Relaxed surfaces of YRh4In4 (R-3m)

Miller indices refer to the conventional cell with roughly a = 4.6 Å, c = 27.9 Å. A slab's termination, or an adsorbate's site, needn't be the most stable one. Unless it was free, the lattice is the bulk crystal's, which may come from another functional.

A (0001) slab (4 In, 4 Rh and 1 Y atoms), relaxed in RPBE:
9
Lattice="4.6452 0 0 -2.3226 4.0229 0 0 0 23.082" pbc="T T F"
In 0 0 7.664
Rh 0 2.682 8.672
In 2.323 1.341 9.551
Rh 0 0 10.52
Y 0 2.682 11.541
Rh 2.323 1.341 12.562
In 0 0 13.531
Rh 0 2.682 14.41
In 2.323 1.341 15.418

A (0001) slab with H added as an adsorbate (1 H, 12 In, 12 Rh and 3 Y atoms), relaxed in RPBE with the first 15 atoms held:
28
Lattice="0 8.0458 0 -6.9679 4.0229 0 0 0 23.082" pbc="T T F"
In 0 0 6.414
In -2.323 4.023 6.414
In -4.645 8.046 6.414
Rh -4.645 2.682 7.422
Rh 0 2.682 7.422
Rh -2.323 6.705 7.422
In -2.323 1.341 8.301
In -4.645 5.364 8.301
In 0 5.364 8.301
Rh 0 0 9.27
Rh -2.323 4.023 9.27
Rh -4.645 8.046 9.27
Y -4.645 2.682 10.291
Y 0 2.682 10.291
Y -2.323 6.705 10.291
Rh -2.312 1.354 11.32
Rh -0.006 5.348 11.32
Rh -4.652 5.368 11.328
In -6.967 4.034 12.28
In -2.334 4.029 12.259
In -4.655 8.039 12.28
Rh -2.325 6.713 13.176
Rh -4.653 10.726 13.176
Rh -0.066 2.72 13.302
In -4.585 5.329 14.173
In -6.966 9.431 14.173
In -2.36 9.363 14.173
H -6.416 6.386 14.804

A (0001) slab with CH3 added as an adsorbate (1 C, 3 H, 12 In, 12 Rh and 3 Y atoms), relaxed in RPBE with the first 15 atoms held:
31
Lattice="0 8.0458 0 -6.9679 4.0229 0 0 0 23.082" pbc="T T F"
In 0 0 6.414
In -2.323 4.023 6.414
In -4.645 8.046 6.414
Rh -4.645 2.682 7.422
Rh 0 2.682 7.422
Rh -2.323 6.705 7.422
In -2.323 1.341 8.301
In -4.645 5.364 8.301
In 0 5.364 8.301
Rh 0 0 9.27
Rh -2.323 4.023 9.27
Rh -4.645 8.046 9.27
Y -4.645 2.682 10.291
Y 0 2.682 10.291
Y -2.323 6.705 10.291
Rh 0 5.365 11.295
Rh -2.323 9.386 11.295
Rh -4.645 5.364 11.563
In 0 0.002 12.282
In -2.323 4.023 12.28
In -4.647 8.046 12.281
Rh -0.031 2.7 13.111
Rh -2.296 6.722 13.115
Rh -4.648 10.696 13.116
In -0.003 5.367 14.151
In -2.327 9.388 14.151
In -4.635 5.358 14.308
C -4.684 5.389 16.512
H -3.856 4.783 16.897
H -5.641 4.976 16.851
H -4.582 6.426 16.854

A (0001) slab with CH3 added as an adsorbate (1 C, 3 H, 12 In, 12 Rh and 3 Y atoms), relaxed in RPBE with the first 15 atoms held:
31
Lattice="0 8.0458 0 -6.9679 4.0229 0 0 0 23.082" pbc="T T F"
In 0 0 6.414
In -2.323 4.023 6.414
In -4.645 8.046 6.414
Rh -4.645 2.682 7.422
Rh 0 2.682 7.422
Rh -2.323 6.705 7.422
In -2.323 1.341 8.301
In -4.645 5.364 8.301
In 0 5.364 8.301
Rh 0 0 9.27
Rh -2.323 4.023 9.27
Rh -4.645 8.046 9.27
Y -4.645 2.682 10.291
Y 0 2.682 10.291
Y -2.323 6.705 10.291
Rh -2.307 1.35 11.301
Rh 0 5.346 11.301
Rh -4.661 5.373 11.301
In 0 0.039 12.279
In -2.289 4.003 12.278
In -4.679 8.026 12.279
Rh -4.645 2.682 13.16
Rh -2.322 6.705 13.16
Rh 0 2.682 13.577
In -4.541 5.304 14.134
In 0 5.483 14.135
In -2.425 9.327 14.135
C -6.957 6.7 15.778
H -0.876 3.189 16.178
H -6.956 5.674 16.173
H -6.068 7.212 16.172
